Relaxed point defects in Ba2Ta2O7 (Cmcm)

Each is one defect in a periodic cell, named by the atoms that it adds and removes. Nearby atoms may have rearranged, and its site needn't be the most stable one. Unless it was free, the lattice is the bulk crystal's, which may come from another functional.

K in place of one Ba atom (Ba15KO56Ta16, charge +1), loosely relaxed in r2SCAN:
88
Lattice="8.0839 0 5.882 -8.0839 0 5.882 2.021 -13.6827 0" pbc="T T T"
O 2.03 -13.678 0.055
O 2.107 -12.204 0.373
O -0.025 -9.559 1.418
Ta 2.081 -9.555 1.433
Ba 2.029 -4.851 1.52
Ba -0.175 -12.266 1.556
Ta -0.001 -1.536 1.637
O 2.023 -1.4 1.589
O 2.015 -7.829 1.975
O -2.052 -7.992 2.749
O -2.051 -13.675 2.99
O 1.994 -13.667 2.965
O 6.133 -13.651 3.019
O -2.039 -10.868 2.987
O 1.989 -10.778 2.975
O 0.001 -2.793 3.019
O 4.055 -2.728 2.99
O 0.058 -5.626 3.073
O 3.999 -5.582 3.061
Ba 0.048 -8.105 4.222
Ba 4.009 -8.025 4.207
O 0.002 -12.29 4.411
O 4.041 -12.278 4.416
O -4.069 -12.202 4.353
Ta -2.076 -12.093 4.44
Ta 2.017 -12.142 4.43
Ta 6.058 -12.086 4.383
Ba -4.074 -8.145 4.376
Ta -4.059 -4.426 4.42
Ta -0.003 -4.443 4.478
Ta 4.059 -4.383 4.464
O -2.032 -4.196 4.523
O 2.015 -4.125 4.479
O 6.076 -4.129 4.519
Ba -2.069 -1.441 4.485
Ba 2.055 -1.409 4.48
Ba 6.05 -1.393 4.467
O -4.215 -5.709 5.744
O 4.053 -5.697 5.737
O 2.024 -10.879 5.833
O 0.012 -5.741 5.76
O 8.225 -5.64 5.755
O 2.024 -13.642 5.874
O -1.994 -10.893 5.887
O 6.03 -10.92 5.902
O -2.002 -8.02 5.917
O 2.038 -7.97 5.87
O 6.032 -8.015 5.911
O -4.048 -0.006 5.909
O 4.054 -0.008 5.937
O -4.07 -2.793 5.999
O -0.005 -2.773 5.972
O 4.02 -2.779 5.964
O 8.117 -2.659 5.96
Ba -0.022 -12.189 7.318
Ba 4.048 -12.194 7.326
O -4.01 -9.539 7.345
O 0.021 -9.479 7.264
O 4.029 -9.482 7.313
Ta 6.05 -9.251 7.273
Ta -1.978 -9.248 7.285
Ta 2.031 -9.178 7.255
Ba -2.073 -5.608 7.289
Ba 6.105 -5.606 7.313
Ba 2.032 -5.485 7.345
Ta -4.053 -1.492 7.399
Ta -0.011 -1.523 7.378
Ta 4.034 -1.529 7.406
O 6.062 -1.384 7.434
O -2.009 -1.32 7.385
O 1.998 -1.336 7.406
K -3.822 -12.264 7.492
O -1.946 -7.983 8.636
O 2.012 -7.903 8.593
O 2.006 -10.788 8.703
O 2.006 -13.531 8.88
O -1.954 -10.833 8.88
O -0.038 -5.588 8.942
O 4.069 -5.647 8.946
O -0.019 -2.67 8.882
O 4.038 -2.749 8.877
Ta 2.011 -11.972 10.142
O 0.04 -12.192 10.324
Ba 0.06 -8.099 10.309
Ta 0.006 -4.375 10.299
O 2.017 -4.08 10.269
Ba 2.029 -1.38 10.346
O 2.033 -9.942 11.302

K in place of one Ba atom (Ba15KO56Ta16, charge +3), loosely relaxed in r2SCAN:
88
Lattice="8.0839 0 5.882 -8.0839 0 5.882 2.021 -13.6827 0" pbc="T T T"
O 2.088 -7.402 0.729
O 0.076 -9.487 1.324
Ba -0.028 -12.271 1.438
Ta 2.055 -9.568 1.513
K 1.951 -4.686 1.524
Ta -0.006 -1.541 1.478
O 2.032 -1.39 1.459
O 2.063 -7.881 2.46
O -2.008 -8.094 2.77
O 2.035 -13.615 2.906
O -1.997 -10.937 2.917
O 2.027 -10.812 2.91
O -0.01 -2.738 2.93
O 4.045 -2.748 2.945
O -4.033 -0.052 2.956
O 0.043 -5.63 3.117
O 3.958 -5.629 3.054
Ta 6.071 -12.098 4.338
Ba -3.972 -8.765 4.319
Ba 0.039 -7.981 4.348
Ba 4.036 -8.002 4.317
Ta -4.066 -4.182 4.273
O -4.036 -12.262 4.384
O 0.025 -12.301 4.378
O 4.056 -12.293 4.367
Ta -1.998 -12.156 4.379
Ta 4.016 -4.432 4.43
O 6.053 -4.155 4.44
Ba 2.034 -1.453 4.391
Ba 6.061 -1.459 4.403
Ba -1.989 -1.442 4.411
Ta 2.039 -12.223 4.47
Ta 0.034 -4.422 4.477
O -2.056 -4.172 4.539
O 2.017 -4.108 4.497
O -6.022 -10.708 5.748
O 2.041 -13.634 5.826
O -2.025 -10.923 5.834
O 2.044 -10.892 5.817
O 6.078 -10.937 5.846
O 0.027 -5.664 5.824
O 4.051 -5.684 5.772
O 8.117 -5.662 5.784
O -4.029 -0.053 5.847
O -6.056 -13.582 5.868
O -2.05 -8.015 5.931
O 6.051 -8.011 5.947
O 4.046 -2.753 5.895
O 0.001 -2.722 5.891
O 8.088 -2.723 5.882
O 4.041 -0.023 5.914
O 2.052 -7.984 5.991
O -4.053 -2.944 5.974
O -4.865 -6.876 6.14
Ba -3.976 -12.297 7.307
Ba 0.002 -12.228 7.323
Ba 4.056 -12.226 7.336
O -4.056 -9.528 7.266
O 0.018 -9.506 7.277
O 4.069 -9.543 7.32
Ta 2.04 -9.266 7.296
Ta 6.066 -9.285 7.252
Ta -1.958 -9.246 7.289
Ba -2.137 -5.608 7.285
Ta 4.04 -1.472 7.264
O -2.009 -1.365 7.338
Ba 6.081 -5.651 7.429
Ta -4.025 -1.564 7.364
Ta 0.007 -1.587 7.382
O 2.025 -1.367 7.372
O 6.062 -1.357 7.356
Ba 2.068 -5.633 7.463
O -1.966 -8.015 8.648
O 2.085 -8.076 8.706
O -2.006 -13.679 8.803
O 2.022 -13.649 8.83
O -2.024 -10.891 8.789
O 2.039 -10.915 8.783
O 4.075 -2.902 8.764
O 0.008 -2.762 8.818
O -0.072 -5.652 8.947
O 4.076 -5.834 9.416
Ta 2.019 -12.162 10.224
O 0.002 -12.282 10.276
Ba 0.054 -8.013 10.314
Ta -0.049 -4.436 10.332
O 2.043 -4.135 10.286
Ba 1.988 -1.407 10.304

K in place of one Ba atom (Ba15KO56Ta16, atomic moments summing to 0.9 μB), loosely relaxed in r2SCAN:
88
Lattice="8.0839 0 5.882 -8.0839 0 5.882 2.021 -13.6827 0" pbc="T T T"
Ba -0.003 -12.244 1.466
O -0.007 -9.532 1.463
Ta 2.02 -9.286 1.466
K 2.021 -5.523 1.469
Ta 0 -1.556 1.468
O 2.022 -1.375 1.466
O 2.021 -8.06 2.824
O -2.012 -8.002 2.803
O -2.019 -13.676 2.939
O 2.019 -10.928 2.941
O -0.005 -2.779 2.93
O 4.047 -2.778 2.928
O 0.003 -0.007 2.938
O -2.024 -10.906 2.951
O 0.028 -5.698 3.094
O 4.01 -5.699 3.093
O -4.042 -12.306 4.405
O 0.001 -12.309 4.409
O 4.042 -12.307 4.406
Ta -2.021 -12.141 4.407
Ta 2.021 -12.144 4.412
Ta 6.063 -12.14 4.408
Ba -4.036 -8.112 4.403
Ba -0.003 -8.102 4.414
Ba 4.048 -8.112 4.409
Ta -4.054 -4.43 4.419
Ta 0.012 -4.43 4.403
Ta 4.031 -4.43 4.401
O -2.021 -4.169 4.411
O 6.062 -4.167 4.408
Ba -2.024 -1.456 4.408
Ba 2.021 -1.451 4.409
Ba 6.06 -1.455 4.409
O 2.021 -4.148 4.491
O -4.069 -5.7 5.726
O 8.115 -5.697 5.727
O -0.016 -5.675 5.764
O 4.064 -5.677 5.761
O 2.021 -13.672 5.877
O 6.064 -13.675 5.874
O -6.062 -10.926 5.871
O -2.015 -10.908 5.864
O 2.023 -10.893 5.855
O 6.058 -10.904 5.861
O -4.038 -2.777 5.886
O -0.009 -2.765 5.897
O 4.05 -2.768 5.897
O 8.079 -2.777 5.886
O -4.044 0 5.877
O -6.062 -8.058 5.992
O -2.029 -8.002 6.016
O 2.024 -7.985 6.017
O 6.063 -7.999 6.017
Ba -4.038 -12.247 7.349
Ba -0.003 -12.233 7.348
Ba 4.043 -12.231 7.349
O 0.005 -9.516 7.345
Ta -2.024 -9.267 7.349
Ta 2.02 -9.252 7.349
Ta 6.066 -9.263 7.35
Ta -4.048 -1.554 7.35
Ta -0.006 -1.543 7.35
Ta 4.041 -1.544 7.349
O -2.025 -1.367 7.349
O 2.022 -1.371 7.349
O 6.07 -1.371 7.349
O -4.034 -9.534 7.35
O 4.039 -9.516 7.353
Ba -2.073 -5.553 7.352
Ba 6.118 -5.551 7.352
Ba 2.022 -5.486 7.351
O -2.02 -8.004 8.684
O 2.021 -7.986 8.682
O 2.021 -13.672 8.819
O -2.015 -10.91 8.83
O 2.02 -10.895 8.839
O -0.009 -2.765 8.802
O 4.052 -2.77 8.799
O -4.044 -0.002 8.818
O -0.02 -5.674 8.939
O 4.06 -5.677 8.939
O 2.021 -4.147 10.21
O 0 -12.308 10.289
Ta 2.02 -12.145 10.286
Ba -0.005 -8.1 10.291
Ta 0.012 -4.429 10.3
Ba 2.022 -1.451 10.29
O 0.003 -0.005 11.756

K in place of one Ba atom (Ba15KO56Ta16, charge +2, atomic moments summing to 0.9 μB), loosely relaxed in r2SCAN:
88
Lattice="8.0839 0 5.882 -8.0839 0 5.882 2.021 -13.6827 0" pbc="T T T"
O 2.025 -7.603 0.791
Ba -0.065 -12.322 1.465
Ta 2.022 -9.661 1.466
O 0.069 -9.456 1.465
K 2.034 -4.731 1.468
Ta -0.003 -1.561 1.466
O 2.029 -1.394 1.466
O 2.026 -7.608 2.153
O -2.053 -8.042 2.825
O 2.026 -13.63 2.928
O -1.992 -10.919 2.935
O 0.006 -2.765 2.925
O 4.055 -2.805 2.915
O 2.018 -10.801 2.96
O 0.107 -5.709 3.048
O 3.942 -5.715 3.067
O -4.049 -12.298 4.411
O 0.009 -12.307 4.401
O 4.035 -12.3 4.4
Ta -2.019 -12.148 4.405
Ta 6.065 -12.148 4.408
Ba -4.052 -8.073 4.447
Ba 0.008 -8.071 4.363
Ba 4.035 -8.071 4.366
Ta -4.061 -4.489 4.408
Ta 0.017 -4.488 4.391
Ta 4.023 -4.488 4.41
O -2.021 -4.224 4.387
O 6.064 -4.221 4.427
Ba -2.048 -1.508 4.394
Ba 2.049 -1.485 4.403
Ba 6.036 -1.507 4.42
Ta 2.021 -12.258 4.494
O 2.019 -4.153 4.506
O -0.023 -5.732 5.738
O 2.022 -13.679 5.838
O -6.064 -10.797 5.849
O -4.141 -5.716 5.75
O 4.056 -5.738 5.752
O 8.192 -5.709 5.768
O -6.058 -13.629 5.884
O -2.043 -10.924 5.879
O 2.022 -10.937 5.866
O 6.089 -10.916 5.876
O -4.03 -2.804 5.898
O -0.019 -2.802 5.896
O 4.044 -2.792 5.902
O 8.089 -2.764 5.889
O -4.034 -0.011 5.871
O 4.033 -0.001 5.869
O 2.019 -8.053 5.982
O -1.991 -8.045 5.99
O 6.032 -8.039 5.992
Ba -3.975 -12.325 7.347
Ba -0.024 -12.259 7.347
Ba 4.068 -12.257 7.347
O -4.108 -9.464 7.348
O 0.002 -9.545 7.344
O 4.042 -9.543 7.347
Ta -1.96 -9.283 7.346
Ta 2.021 -9.283 7.345
Ta 6.004 -9.278 7.347
Ba 2.015 -5.533 7.348
Ta -4.024 -1.581 7.348
Ta -0.002 -1.641 7.348
Ta 4.031 -1.586 7.348
O -2.002 -1.368 7.348
O 1.997 -1.38 7.347
O 6.064 -1.376 7.349
Ba -2.089 -5.566 7.351
Ba 6.118 -5.558 7.35
O 2.02 -8.051 8.707
O -1.985 -8.048 8.706
O -2.044 -10.925 8.814
O 2.019 -10.936 8.827
O -0.017 -2.8 8.802
O 4.045 -2.793 8.793
O -4.034 -0.011 8.824
O 4.032 -0.003 8.827
O 2.022 -13.678 8.855
O 4.051 -5.738 8.946
O -0.023 -5.729 8.96
Ta 2.021 -12.256 10.201
O 2.019 -4.152 10.193
O 0.009 -12.305 10.296
Ba 0.012 -8.068 10.335
Ta 0.017 -4.487 10.308
Ba 2.049 -1.484 10.293

K in place of one Ba atom (Ba31KO112Ta32, charge -1), loosely relaxed in r2SCAN:
176
Lattice="8.0839 0 -11.7641 8.0839 0 11.7641 -2.021 -13.6827 5.882" pbc="T T T"
Ta 8.085 -1.557 -10.295
O 8.097 -2.781 -8.848
O 8.083 -0.015 -8.821
O 6.063 -4.143 -7.42
Ba 6.064 -1.455 -7.356
Ba 10.099 -1.461 -7.353
Ta 8.063 -4.449 -7.335
O 8.06 -5.698 -6.019
O 6.064 -10.944 -5.893
O 8.089 -2.774 -5.873
O 4.04 0 -5.881
O 8.085 -0.004 -5.878
O 6.063 -8.066 -5.776
O 8.098 -9.54 -4.413
Ta 6.064 -9.268 -4.412
K 6.064 -5.584 -4.409
Ba 10.059 -5.552 -4.411
Ta 4.046 -1.557 -4.411
Ta 8.08 -1.558 -4.41
Ta 12.124 -1.55 -4.41
O 6.063 -1.375 -4.41
O 10.106 -1.381 -4.41
O 10.109 -8.006 -3.074
O 6.064 -8.069 -3.045
O 12.127 -2.781 -2.956
O 6.064 -10.945 -2.935
O 4.037 -2.772 -2.949
O 8.09 -2.771 -2.946
O 4.044 -0.001 -2.942
O 8.085 0 -2.941
O 12.125 -0.004 -2.943
O 4.067 -5.699 -2.8
O 8.061 -5.697 -2.8
O 4.04 -12.311 -1.469
O 8.087 -12.314 -1.468
Ta 6.063 -12.148 -1.47
Ba 4.046 -8.104 -1.481
Ba 8.082 -8.102 -1.482
Ta 4.064 -4.448 -1.486
Ta 8.064 -4.447 -1.485
Ta 12.118 -4.44 -1.479
O 2.022 -4.172 -1.476
O 10.104 -4.17 -1.475
Ba 2.026 -1.462 -1.468
Ba 6.063 -1.454 -1.466
Ba 10.099 -1.459 -1.469
Ba 14.147 -1.46 -1.47
O 6.063 -4.143 -1.401
O 4.039 -5.686 -0.124
O 8.087 -5.686 -0.124
O 12.127 -5.693 -0.138
O 2.021 -10.906 -0.016
O 6.064 -10.907 -0.018
O 10.107 -10.909 -0.015
O 4.031 -2.776 0.027
O 8.096 -2.774 0.027
O 12.125 -2.785 0.012
O 4.045 -0.002 0.002
O 8.083 0.001 0.003
O 12.125 -0.003 -0.006
O 2.018 -7.999 0.134
O 6.065 -7.994 0.138
O 10.11 -7.999 0.133
Ba 4.043 -12.239 1.468
Ba 8.081 -12.24 1.468
O 4.043 -9.522 1.471
O 8.085 -9.523 1.471
O 12.127 -9.524 1.468
Ta 2.022 -9.252 1.471
Ta 6.064 -9.254 1.469
Ta 10.106 -9.253 1.47
Ba 2.02 -5.536 1.471
Ba 6.063 -5.534 1.467
Ba 10.105 -5.536 1.472
Ba 14.147 -5.533 1.476
Ta 4.041 -1.552 1.474
Ta 8.085 -1.551 1.474
Ta 12.125 -1.552 1.469
O 2.022 -1.378 1.471
O 6.064 -1.381 1.476
O 10.104 -1.373 1.471
O 14.146 -1.385 1.466
O 2.025 -8 2.809
O 6.064 -8.004 2.813
O 10.102 -8 2.808
O 14.148 -7.996 2.804
O 4.044 -2.784 2.933
O 8.084 -2.783 2.932
O 12.112 -2.774 2.917
O 4.045 -0.004 2.947
O 8.084 -0.001 2.945
O 12.125 -0.001 2.939
O 2.022 -10.909 2.955
O 6.064 -10.907 2.956
O 10.104 -10.91 2.952
O 0.003 -5.688 3.068
O 4.043 -5.692 3.08
O 8.083 -5.691 3.081
O 12.123 -5.685 3.067
O 0.003 -12.315 4.407
O 4.044 -12.307 4.41
O 8.083 -12.311 4.409
O 12.124 -12.315 4.406
Ta 2.023 -12.143 4.409
Ta 6.063 -12.143 4.409
Ta 10.105 -12.142 4.408
Ba -0.002 -8.103 4.425
Ba 4.042 -8.133 4.413
Ba 8.087 -8.132 4.414
Ba 12.131 -8.101 4.424
Ta 4.034 -4.44 4.423
Ta 8.093 -4.44 4.423
Ta 12.147 -4.446 4.429
O 2.02 -4.172 4.421
O 6.063 -4.174 4.428
O 10.106 -4.169 4.419
Ba 6.063 -1.458 4.414
Ba 10.11 -1.459 4.412
O 12.15 -5.696 5.744
O 4.032 -5.692 5.762
O 8.096 -5.69 5.764
O 2.028 -10.912 5.863
O 6.064 -10.907 5.864
O 10.099 -10.911 5.862
O 4.043 -2.782 5.9
O 8.083 -2.782 5.899
O 12.12 -2.771 5.89
O 4.045 -0.004 5.884
O 8.084 -0.003 5.883
O 2.026 -8.004 6.015
O 6.065 -8 6.015
O 10.104 -8.004 6.015
Ba 0.001 -12.244 7.351
Ba 4.042 -12.239 7.351
Ba 8.086 -12.238 7.351
Ba 12.126 -12.245 7.352
O 4.046 -9.525 7.351
O 8.082 -9.524 7.351
O 12.115 -9.54 7.351
Ta 2.017 -9.26 7.352
Ta 6.064 -9.257 7.351
Ta 10.111 -9.259 7.352
Ba 10.153 -5.55 7.355
Ba 6.063 -5.55 7.353
Ta 8.086 -1.55 7.354
O 6.063 -1.381 7.353
O 10.104 -1.381 7.353
O 6.064 -8.002 8.69
O 10.104 -8.006 8.691
O 2.029 -10.913 8.84
O 6.063 -10.908 8.839
O 10.098 -10.912 8.839
O 8.084 -2.783 8.806
O 8.084 -0.008 8.818
O 4.031 -5.69 8.944
O 8.095 -5.692 8.943
O 4.044 -12.311 10.296
O 8.083 -12.31 10.294
Ta 2.021 -12.143 10.295
Ta 6.064 -12.142 10.294
Ta 10.106 -12.143 10.295
Ba 4.042 -8.132 10.292
Ba 8.087 -8.134 10.292
Ta 8.093 -4.442 10.285
O 6.063 -4.175 10.28
O 8.082 -5.696 11.625
O 6.064 -10.908 11.748
O 8.084 -2.792 11.777
O 8.084 -0.016 11.755
O 6.064 -8.004 11.893
Ba 4.043 -12.238 13.234
Ba 8.088 -12.24 13.235
O 8.085 -9.523 13.232
Ta 6.064 -9.254 13.235
O 6.064 -10.912 14.717
Ta 6.065 -12.148 16.173
